Relaxed structures: amorphous Ti64Nb30W6 oxide

A learned potential made each cell by melting and quenching, and DFT then relaxed it at 0 K.

A cell of the glass, with its volume free (Nb10O71Ti20W2), relaxed in r2SCAN+rVV10:
103
Lattice="10.7976 0 0 0 10.7976 0 0 0 10.7976" pbc="T T T"
O 6.472 5.334 0.032
O 4.561 0.943 0.347
O 3.559 9.212 0.277
O 1.257 4.915 0.444
Ti 5.503 8.809 0.354
O 7.738 0.371 0.537
Nb 2.916 0.239 0.636
O 9.687 3.145 0.703
Ti 7.937 6.452 0.806
O 1.691 7.577 0.756
O 10.285 0.444 0.95
O 4.309 3.793 0.981
Ti 6.162 3.68 1.185
Nb 2.486 3.801 1.364
O 4.944 7.032 1.389
O 2.05 1.864 1.568
O 9.732 6 1.704
O 5.843 9.714 1.899
O 7.698 4.697 1.969
O 1.636 10.038 1.982
W 9.676 4.131 2.104
Nb 7.164 0.462 2.379
O 6.531 2.218 2.431
O 2.841 5.619 2.359
O 7.947 7.557 2.358
Ti 1.523 8.162 2.374
O 10.443 8.798 2.562
Ti 10.637 10.629 2.553
O 0.648 4.103 2.709
O 3.778 0.265 2.88
W 4.52 6.414 3.029
O 8.843 0.305 3.078
O 3.25 8.209 3.127
O 5.584 4.923 3.183
O 2.827 3.342 3.402
Ti 2.541 1.541 3.505
O 8.955 3.243 3.501
Nb 9.403 7.241 3.504
Ti 4.65 9.517 3.508
O 0.689 6.75 3.623
Ti 1.654 5.155 3.994
O 5.464 7.613 3.96
O 0.851 0.714 4.109
Ti 7.322 4.344 4.125
O 6.435 10.357 4.059
O 8.729 5.684 4.262
O 3.362 5.762 4.732
O 9.299 8.487 4.919
O 2.997 1.33 5.234
O 7.149 2.867 5.166
O 4.476 9.698 5.298
O 0.795 4.525 5.453
O 6.553 5.313 5.637
O 1.987 9.26 5.801
Ti 6.355 10.041 5.907
Nb 1.38 0.241 6.044
O 8.07 0.087 6.141
O 4.141 3.394 6.204
O 5.778 1.078 6.332
O 9.556 2.529 6.538
Nb 3.909 5.247 6.58
O 7.312 8.571 6.636
Ti 9.137 9.227 6.583
O 4.167 7.208 6.719
O 10.557 10.516 6.7
Nb 7.758 1.992 6.775
Ti 10.463 4.071 6.847
Nb 4.141 1.67 6.955
O 9.16 5.281 7.01
Nb 3.526 8.917 7.004
O 3.033 0.098 7.335
O 1.427 1.883 7.31
Ti 7.306 5.3 7.265
O 10.104 7.885 7.42
O 2.443 5.121 7.577
O 5.333 9.542 7.559
O 7.279 3.554 7.756
O 5.198 5.018 8.039
O 6.87 6.743 8.431
O 7.382 1.102 8.521
O 2.471 8.621 8.547
O 0.287 3.895 8.613
Ti 6.761 8.634 8.592
O 4.758 1.888 8.677
O 8.455 9.358 8.792
Ti 1.015 2 9.056
O 10.147 1.214 9.226
O 1.038 6.708 9.313
Nb 10.237 7.704 9.267
Ti 1.697 4.856 9.46
O 4.808 7.78 9.515
Ti 5.318 6 9.566
Ti 6.091 1.171 9.801
O 1.944 0.576 9.909
O 3.416 5.845 9.941
O 6.004 10.008 9.857
O 2.313 3.155 9.977
O 9.069 6.523 10.095
Ti 2.815 7.66 10.057
O 10.501 9.255 10.219
Ti 9.335 10.782 10.217
O 6.65 2.724 10.616
O 7.063 7.913 10.723

A cell of the glass, with its volume free (Nb8O66Ti20W2), relaxed in r2SCAN+rVV10:
96
Lattice="10.5874 0 0 0 10.5874 0 0 0 10.5874" pbc="T T T"
Ti 1.247 7.368 0.06
O 10.398 3.167 0.532
Ti 8.969 2.059 0.554
O 6.862 8.912 0.691
O 7.007 0.923 0.901
W 5.943 2.525 0.918
O 1.608 0.766 0.951
O 4.513 7.008 1.049
O 7.664 3.322 1.085
Ti 3.698 5.417 1.213
O 8.052 6.582 1.163
O 2.482 3.568 1.297
O 5.156 4.205 1.377
O 1.929 6.138 1.434
Ti 6.267 7.283 1.449
O 4.382 1.658 1.496
O 9.112 9.051 1.483
O 1.116 8.461 1.623
Ti 0.089 10.182 1.565
O 9.209 0.882 2.038
Ti 2.462 1.86 2.143
Nb 7.573 10.167 2.207
O 10.158 6.196 2.527
O 6.52 5.766 2.886
O 5.77 10.501 2.888
Ti 8.441 5.812 3.039
Ti 1.124 6.844 3.011
O 6.784 8.32 3.014
O 6.119 2.627 3.103
O 3.893 5.542 3.107
O 0.608 10.354 3.342
O 1.257 2.508 3.371
O 3.076 0.458 3.497
Nb 5.287 4.323 3.635
Ti 4.871 1.202 3.661
O 3.72 2.98 3.722
O 2.708 7.962 3.794
O 8.864 4.308 3.996
O 8.065 10.574 4.086
O 1.734 5.51 4.337
Nb 1.982 9.641 4.39
O 8.417 7.038 4.458
O 0.355 7.974 4.464
Ti 2.031 3.552 4.607
Ti 6.648 7.826 4.827
O 5.018 7.207 4.868
Ti 3.321 6.545 4.997
O 6.594 4.411 5.069
O 5.41 1.172 5.41
O 4.176 4.849 5.488
O 0.174 3.39 5.603
O 3.73 9.734 5.589
Ti 7.923 0.075 5.835
Nb 9.002 3.909 5.84
Ti 9.761 7.669 5.758
O 6.476 9.345 5.8
O 1.322 9.756 6.147
O 2.429 2.715 6.155
O 9.055 9.302 6.201
O 8.259 2.05 6.284
O 9.503 5.772 6.316
O 2.793 7.257 6.618
O 6.879 6.772 6.691
Nb 5.754 4.845 6.762
W 4.822 10.523 6.778
Ti 1.082 2.975 7.39
O 7.556 4.196 7.397
O 0.225 7.553 7.409
O 6.646 0.557 7.526
O 5.301 3.225 7.453
O 1.669 4.972 7.632
Ti 1.703 8.626 7.554
O 3.771 0.858 7.759
O 0.36 1.344 7.755
O 9.992 3.9 7.923
Nb 7.068 2.357 8.036
O 4.813 6.059 7.956
O 4.952 9.003 7.987
Ti 10.203 5.692 8.184
Nb 6.318 7.736 8.25
Ti 2.986 5.939 8.39
O 7.781 8.809 8.747
O 1.678 9.877 8.898
O 8.814 6.38 9.079
O 2.416 7.528 9.184
O 8.329 2.13 9.31
O 1.742 2.706 9.268
Ti 0.965 0.856 9.404
O 5.82 2.542 9.738
O 6.421 6.934 9.91
O 3.185 5.042 9.962
O 0.578 5.67 9.952
O 10.346 8.174 10.055
O 10.047 0.434 10.349
Nb 8.481 7.893 10.339
Ti 1.339 3.993 10.529

A cell of the glass, with its volume free (Nb10O71Ti20W2), relaxed in r2SCAN+rVV10:
103
Lattice="11.1665 0 0 0 11.1665 0 0 0 11.1665" pbc="T T T"
O 3.774 4.957 0.08
O 9.293 0.43 0.171
O 3.837 10.135 0.414
Nb 5.447 4.15 0.5
O 9.209 6.906 0.5
Ti 9.797 2.549 0.571
O 6.397 11.118 0.577
O 6.869 5.306 0.679
O 9.556 4.318 0.834
O 3.333 1.557 0.853
O 0.549 10.547 0.864
O 3.629 7.391 1.183
Nb 7.996 11.159 1.508
O 8.281 2.012 1.716
Ti 8.393 5.363 1.72
O 8.496 9.396 1.725
Ti 3.768 9.052 1.81
O 5.664 2.847 1.96
Ti 9.6 7.905 2.083
O 0.091 6.753 2.177
O 10.808 2.758 2.319
O 2.41 3.752 2.384
O 4.883 5.158 2.412
Nb 2.91 1.919 2.617
Ti 0.401 10.536 2.605
O 2.139 9.154 2.786
O 5.292 9.151 2.823
O 10.024 0.265 2.899
O 8.618 6.796 2.97
Ti 7.077 2.661 3.101
O 7.851 4.266 3.078
O 4.076 0.411 3.154
O 6.953 0.412 3.242
O 10.796 8.949 3.193
O 1.374 0.954 3.297
Nb 1.189 7.538 3.388
W 3.665 4.693 3.572
O 2.446 6.119 3.585
Nb 10.755 1.975 3.938
Ti 5.15 10.487 4.019
O 3.875 2.879 4.063
O 8.899 2.061 4.552
O 6.606 2.527 4.92
Ti 7.818 0.445 4.968
O 8.621 10.013 4.95
O 3.839 9.555 5.081
O 0.338 3.152 5.167
O 4.375 5.221 5.159
O 0.738 7.605 5.186
O 10.971 0.536 5.572
O 6.109 10.879 5.584
Ti 7.831 3.107 6.191
O 9.19 7.457 6.212
O 7.642 4.839 6.413
O 3.565 7.179 6.452
Ti 8.778 9.141 6.516
O 2.172 4.467 6.639
O 10.861 5.414 6.607
Nb 3.21 9.036 6.712
O 7.876 0.92 6.766
Ti 10.937 7.173 6.753
O 2.034 10.539 6.806
Ti 0.097 3.697 6.987
W 3.61 5.374 7.007
Nb 0.322 0.065 7.225
O 5.154 1.561 7.196
O 9.593 2.897 7.197
O 10.43 9.529 7.209
O 4.914 4.163 7.42
O 7.212 9.371 7.496
O 1.507 8.108 7.631
Nb 6.088 0.024 7.653
O 0.988 1.874 7.754
O 6.043 6.624 7.779
O 4.732 9.522 7.772
O 7.146 3.034 8.015
Ti 7.009 5.016 8.193
Ti 8.645 1.747 8.644
Ti 6.098 8.152 8.628
O 10.083 0.528 8.696
O 3.234 5.856 8.731
O 10.526 7.205 8.679
Nb 4.99 2.663 8.84
O 0.562 4.096 8.852
O 7.216 0.542 9.053
O 8.359 5.678 9.146
O 3.211 2.856 9.219
Ti 0.681 8.48 9.243
O 1.031 10.341 9.245
O 4.71 0.504 9.328
Ti 1.313 2.641 9.41
O 5.795 4.415 9.655
O 7.509 8.181 9.763
Ti 9.036 7.23 9.897
O 4.728 7.795 9.88
O 8.891 2.694 10.09
O 10.226 9.09 10.26
O 1.713 7.541 10.421
Ti 10.773 10.827 10.427
Nb 3.4 6.719 10.55
O 5.5 2.368 10.734
O 0.276 1.928 10.759
Ti 4.736 0.528 11.131

A cell of the glass, with its volume free (Nb10O68Ti20W), relaxed in r2SCAN+rVV10:
99
Lattice="10.5261 0 0 0 10.5261 0 0 0 10.5261" pbc="T T T"
Ti 6.5 4.145 0.336
O 9.026 5.991 0.332
O 1.195 1.635 0.443
O 0.034 8.047 0.353
O 2.807 6.584 0.519
O 2.44 9.304 0.486
O 6.086 10.121 0.524
O 5.667 2.603 0.643
O 3.635 1.025 0.919
Ti 3.808 2.928 0.969
O 9.821 3.709 1.008
O 8.347 9.076 1.034
Nb 4.624 6.587 1.061
Ti 2.118 0.181 1.538
Nb 10.021 1.88 1.475
O 6.538 6.945 1.463
O 8.104 1.359 1.646
O 4.787 4.649 1.669
O 4.568 8.511 1.819
O 7.5 4.079 1.914
Ti 6.576 8.71 1.887
O 0.155 10.445 1.917
Ti 8.989 5.267 2.196
Nb 10.281 8.599 2.21
O 2.854 3.454 2.571
O 9.058 7.117 2.647
O 1.396 8.057 2.742
Ti 6.917 2.365 2.916
O 0.167 5.093 2.888
O 0.492 2.312 2.985
O 3.981 6.451 3.036
O 5.504 1.175 3.103
O 2.871 10.239 3.203
Ti 3.199 8.166 3.546
Ti 4.092 4.59 3.578
O 7.034 8.773 3.576
Ti 1.17 3.906 3.717
O 5.877 3.775 3.943
O 9.593 9.093 4.023
O 8.136 2.233 4.14
O 8.099 5.387 4.069
Ti 4.333 0.47 4.318
Ti 8.303 7.381 4.431
O 4.577 8.967 4.463
O 2.48 4.876 4.601
O 3.605 2.118 4.839
O 10.165 1.01 5.104
O 2.62 7.475 5.115
O 10.483 3.648 5.217
O 6.597 6.904 5.152
Nb 6.648 4.939 5.386
O 4.671 5.159 5.403
O 5.855 0.156 5.483
O 9.684 6.906 5.57
Ti 5.939 8.714 5.74
Nb 9.531 9.867 5.737
W 9.266 2.495 5.891
O 7.943 8.765 5.962
O 3.191 0.022 6.209
O 7.748 3.536 6.211
Ti 3.168 6.104 6.177
O 8.187 0.761 6.541
O 0.588 9.386 6.523
Ti 3.369 2.019 6.658
O 4.704 7.503 6.742
O 1.482 5.78 6.928
O 2.758 3.677 7.149
Ti 10.362 6.484 7.164
O 5.071 1.974 7.251
O 6.396 5.465 7.281
Nb 6.443 0.648 7.362
O 9.931 2.233 7.524
O 6.041 9.393 7.585
Nb 2.185 9.929 7.713
O 9.329 5.16 7.847
O 1.99 1.412 7.884
O 3.678 5.807 8.179
Nb 5.458 6.68 8.356
O 9.916 7.806 8.367
O 2.251 8.139 8.418
Ti 2.265 4.551 8.652
O 3.793 10.255 8.895
O 0.7 10.246 9.006
O 6.807 1.325 9.115
Ti 0.491 1.498 9.113
O 7.226 7.256 9.086
O 8.301 9.772 9.1
O 0.663 3.521 9.196
O 0.9 5.904 9.416
Nb 9.607 4.587 9.632
O 7.863 3.847 9.672
Nb 8.711 8.095 9.765
O 4.755 7.91 9.899
O 3.184 3.67 10.022
O 5.453 5.481 10.019
Ti 1.618 7.503 10.005
O 9.391 1.4 10.09
Ti 7.695 0.463 10.397
Ti 4.328 9.672 10.475

A cell of the glass, with its volume free (Nb10O71Ti20W2), relaxed in r2SCAN+rVV10:
103
Lattice="10.8931 0 0 0 10.8931 0 0 0 10.8931" pbc="T T T"
O 1.804 3.238 0.056
O 7.058 7.115 0.207
W 0.162 6.332 0.381
Ti 6.353 0.172 0.577
Nb 9.821 0.302 0.604
O 8.053 0.856 0.862
O 3.624 4.975 0.905
O 10.008 2.683 1.023
O 9.233 6.678 1.018
O 9.491 9.297 1.238
O 2.594 9.838 1.432
O 4.516 7.695 1.478
O 0.624 5.056 1.729
O 5.946 5.266 1.721
O 0.667 7.73 1.714
Ti 2.413 3.556 1.794
Ti 7.625 6.178 1.91
O 0.125 0.092 2.024
O 3.782 2.402 2.044
O 5.317 0.155 2.244
Nb 4.226 6.044 2.426
Ti 10.448 3.61 2.547
Ti 0.056 9.175 2.597
O 1.13 2.765 2.829
O 6.474 2.409 2.924
O 8.654 5.006 2.968
O 7.173 7.51 2.983
Ti 3.317 8.849 2.993
O 2.882 4.76 3.204
O 2.776 7.159 3.254
Nb 4.763 1.517 3.401
O 8.247 0.09 3.502
O 1.82 9.611 3.81
O 9.364 2.768 3.853
O 4.816 8.828 4.048
Nb 7.766 1.814 4.134
O 10.842 4.909 4.22
O 5.056 6.057 4.191
O 10.06 8.666 4.183
Ti 1.624 5.604 4.419
O 3.247 1.126 4.579
Ti 6.257 7.783 4.576
O 4.626 3.321 4.733
O 10.636 0.205 4.785
O 5.957 1.008 5.025
Nb 8.916 4.839 4.985
Ti 9.064 10.235 4.979
Ti 1.531 0.131 5.147
O 7.29 5.939 5.13
O 7.315 3.533 5.255
Ti 5.806 4.709 5.349
O 1.289 7.148 5.302
O 7.501 8.952 5.381
Ti 3.024 2.91 5.718
O 2.276 4.576 5.738
O 1.287 2.041 5.811
O 8.279 0.922 5.907
Ti 10.655 7.777 5.935
O 9.563 6.405 5.982
O 9.66 3.676 6.341
O 5.83 7.593 6.491
O 1.425 10.212 6.669
Ti 6.505 0.873 6.791
O 9.514 9.301 6.773
Ti 10.81 2.445 6.952
O 5.186 5.105 6.994
O 3.545 2.632 7.375
Nb 7.34 8.596 7.439
O 4.919 0.423 7.606
O 10.402 0.785 7.668
O 3.082 6.977 7.679
O 0.475 7.996 7.713
O 6.485 2.473 7.817
O 7.245 10.368 7.806
Ti 4.838 6.687 7.871
O 7.845 5.007 8.006
Nb 10.713 9.963 8.237
O 0.787 3.176 8.341
O 5.779 8.274 8.716
O 8.338 7.83 8.771
Nb 4.435 1.768 8.874
W 7.594 3.56 8.883
Ti 1.914 7.634 8.907
O 9.144 2.73 9.094
O 1.405 9.559 9.396
O 4.569 3.55 9.633
O 5.043 6.216 9.737
O 9.531 10.042 9.747
O 3.073 0.928 9.825
O 3.426 8.305 9.894
Nb 0.187 3.021 10.138
O 10.478 7.694 10.143
O 5.86 1.334 10.187
O 1.707 6.355 10.232
O 0.173 1.078 10.252
O 10.389 4.869 10.313
O 7.036 4.105 10.507
Ti 5.542 8.175 10.582
Nb 2.935 10.038 10.562
Ti 8.67 8.195 10.664
Ti 5.196 4.756 10.76
O 4.822 9.978 10.812
O 7.085 9.434 10.861

A cell of the glass, with its volume free (Nb8O66Ti20W2), relaxed in r2SCAN+rVV10:
96
Lattice="10.6337 0 0 0 10.6337 0 0 0 10.6337" pbc="T T T"
O 1.067 2.571 0.082
O 5.697 3.831 0.093
O 5.186 6.46 0.302
O 9.672 7.181 0.286
O 1.551 8.435 0.373
Nb 5.623 1.6 0.524
O 8.82 3.837 0.525
Ti 0.814 6.744 0.749
O 2.171 0.475 0.922
O 7.413 7.745 1.046
O 10.319 10.54 1.019
O 3.148 4.242 1.226
Nb 9.117 8.964 1.319
Ti 2.596 2.297 1.351
O 5.771 0.134 1.866
Nb 6.153 6.711 1.879
O 4.346 2.151 2.079
O 6.832 2.442 2.109
Nb 1.496 9.664 2.139
Ti 8.167 3.632 2.26
O 1.27 5.906 2.263
O 0.046 8.331 2.321
O 7.123 5.224 2.38
O 3.024 8.833 2.566
O 4.028 6.449 2.69
O 8.094 9.658 2.681
O 1.737 2.734 2.853
Ti 2.777 5.108 2.91
O 9.634 2.906 3.011
O 5.945 8.065 3.229
Ti 6.322 9.933 3.31
O 1.104 0.252 3.463
Ti 5.44 2.786 3.595
Ti 0.247 1.906 3.868
O 4.469 4.26 3.881
Ti 4.026 7.949 4.005
O 8.809 6.869 4.132
O 4.555 9.783 4.278
O 7.099 3.402 4.464
O 9.495 0.659 4.587
O 2.237 4.878 4.668
O 6.93 0.254 4.833
O 2.437 7.742 4.846
O 4.796 1.766 4.875
O 4.677 6.663 5.276
O 0.438 2.818 5.433
Ti 4.173 0.277 5.74
Ti 4.048 5.071 5.674
O 0.035 8.244 5.714
W 9.23 7.07 5.785
O 8.278 8.846 5.841
W 8.438 0.066 5.912
O 2.391 0.469 5.918
O 0.14 5.849 6.062
Ti 1.253 4.219 6.172
Nb 7.317 3.792 6.303
O 8.2 5.415 6.274
O 5.535 4.369 6.428
Ti 1.541 7.394 6.35
O 8.314 2.043 6.537
O 2.979 3.321 6.617
O 4.982 9.489 6.703
O 2.61 5.806 6.955
O 10.092 10.615 6.955
O 2.176 8.928 7.264
Ti 1.231 10.554 7.269
O 4.576 1.137 7.598
O 7.418 0.094 7.737
O 9.062 7.352 7.833
O 0.868 3.999 8.119
Nb 3.393 2.389 8.245
O 6.699 3.106 8.166
O 1.815 1.427 8.374
O 1.084 7.115 8.41
Ti 8.109 1.673 8.501
Nb 5.521 9.641 8.457
O 8.929 3.65 8.616
Ti 1.866 5.476 8.783
O 6.567 8.154 8.763
O 3.518 4.348 8.96
Ti 2.197 8.419 9.244
O 3.931 8.903 9.208
O 1.029 9.944 9.154
O 9.824 1.53 9.366
Nb 8.26 7.536 9.431
O 7.483 5.769 9.64
Ti 10.355 3.587 9.765
Ti 7.346 4.009 9.778
O 5.641 0.148 9.969
O 8.627 9.327 10.116
O 7.333 1.92 10.204
O 3.913 2.061 10.196
O 2.674 6.406 10.216
Ti 0.585 0.744 10.271
O 0.509 5.187 10.262
Ti 4.178 4.992 10.567
